Relaxed structures: Zn0.375Cd0.625Se/Zn0.5625Cd0.3125Mg0.125Se on InP(001)

Each layer is strained to the substrate's lattice, and an alloy is one quasirandom cell.

A superlattice of the two layers (Cd21Mg4Se48Zn23), relaxed in r2SCAN:
96
Lattice="8.3226 0 0 0 8.3226 0 0 0 35.2863" pbc="T T T"
Zn 0.037 0.079 0.77
Cd 4.138 0.067 0.784
Cd 0.03 4.105 0.769
Cd 4.13 4.091 0.78
Se 6.367 0.13 2.217
Se 1.964 0.134 2.282
Se 2.078 4.04 2.419
Se 6.244 4.04 2.354
Cd 6.29 6.289 3.739
Zn 2.041 2.046 3.825
Zn 6.281 2.044 3.788
Cd 2.037 6.291 3.779
Se 4.171 1.952 5.114
Se 8.312 2.076 5.241
Se 4.175 6.345 5.29
Se 8.312 6.237 5.412
Zn 4.168 0.031 6.66
Zn 8.319 0.033 6.667
Cd 4.164 4.099 6.678
Zn 8.316 4.118 6.679
Se 2.081 0.014 8.001
Se 6.243 0.015 8.008
Se 1.958 4.159 8.138
Se 6.361 4.16 8.145
Cd 2.027 2.035 9.688
Cd 6.291 2.036 9.689
Cd 2.029 6.299 9.7
Cd 6.289 6.3 9.7
Se 4.161 2.078 11.21
Se 4.161 6.246 11.263
Se 8.318 1.958 11.36
Se 8.318 6.373 11.412
Cd 4.169 4.133 12.842
Cd 8.311 4.141 12.841
Cd 4.167 0.03 12.857
Zn 8.31 0.035 12.876
Se 1.97 0.109 14.326
Se 6.347 0.109 14.359
Se 2.08 4.057 14.438
Se 6.239 4.056 14.471
Zn 2.052 2.049 15.846
Cd 2.053 6.281 15.842
Zn 6.272 2.05 15.892
Cd 6.271 6.28 15.885
Se 4.139 2.011 17.194
Se 0.026 2.079 17.275
Se 4.143 6.298 17.433
Se 0.021 6.236 17.502
Zn 0.032 0.054 18.718
Zn 4.127 0.06 18.705
Zn 0.03 4.103 18.741
Mg 4.12 4.095 18.724
Se 6.242 0.097 19.989
Se 2.079 0.04 20.123
Se 6.3 4.067 20.07
Se 2.006 4.122 20.211
Zn 2.05 6.273 21.486
Cd 6.286 6.275 21.51
Zn 2.05 2.048 21.583
Mg 6.286 2.051 21.604
Se 4.102 2.076 22.934
Se 4.042 6.242 22.9
Se 0.132 6.35 23.023
Se 0.074 1.954 23.063
Cd 0.056 4.167 24.513
Cd 4.093 4.175 24.524
Zn 0.075 8.293 24.531
Cd 4.111 8.304 24.537
Se 6.363 8.209 25.93
Se 1.974 0 26.09
Se 6.238 4.267 26.051
Se 2.073 4.157 26.206
Zn 2.051 2.047 27.483
Cd 6.271 2.038 27.468
Zn 2.055 6.274 27.485
Zn 6.273 6.275 27.452
Se 4.16 6.315 28.787
Se 4.044 2.015 28.896
Se 0.005 6.244 28.867
Se 0.116 2.08 28.972
Zn 4.104 8.292 30.247
Zn 0.043 4.192 30.266
Mg 4.102 4.194 30.255
Zn 0.041 8.292 30.256
Se 6.236 0.029 31.501
Se 6.297 4.137 31.573
Se 2.072 8.283 31.686
Se 2.003 4.201 31.765
Zn 2.048 2.054 33.041
Mg 6.28 2.058 33.031
Zn 2.045 6.272 33.145
Cd 6.283 6.274 33.118
Se 4.109 2.079 34.369
Se 0.059 1.973 34.492
Se 4.059 6.24 34.549
Se 0.104 6.36 34.667
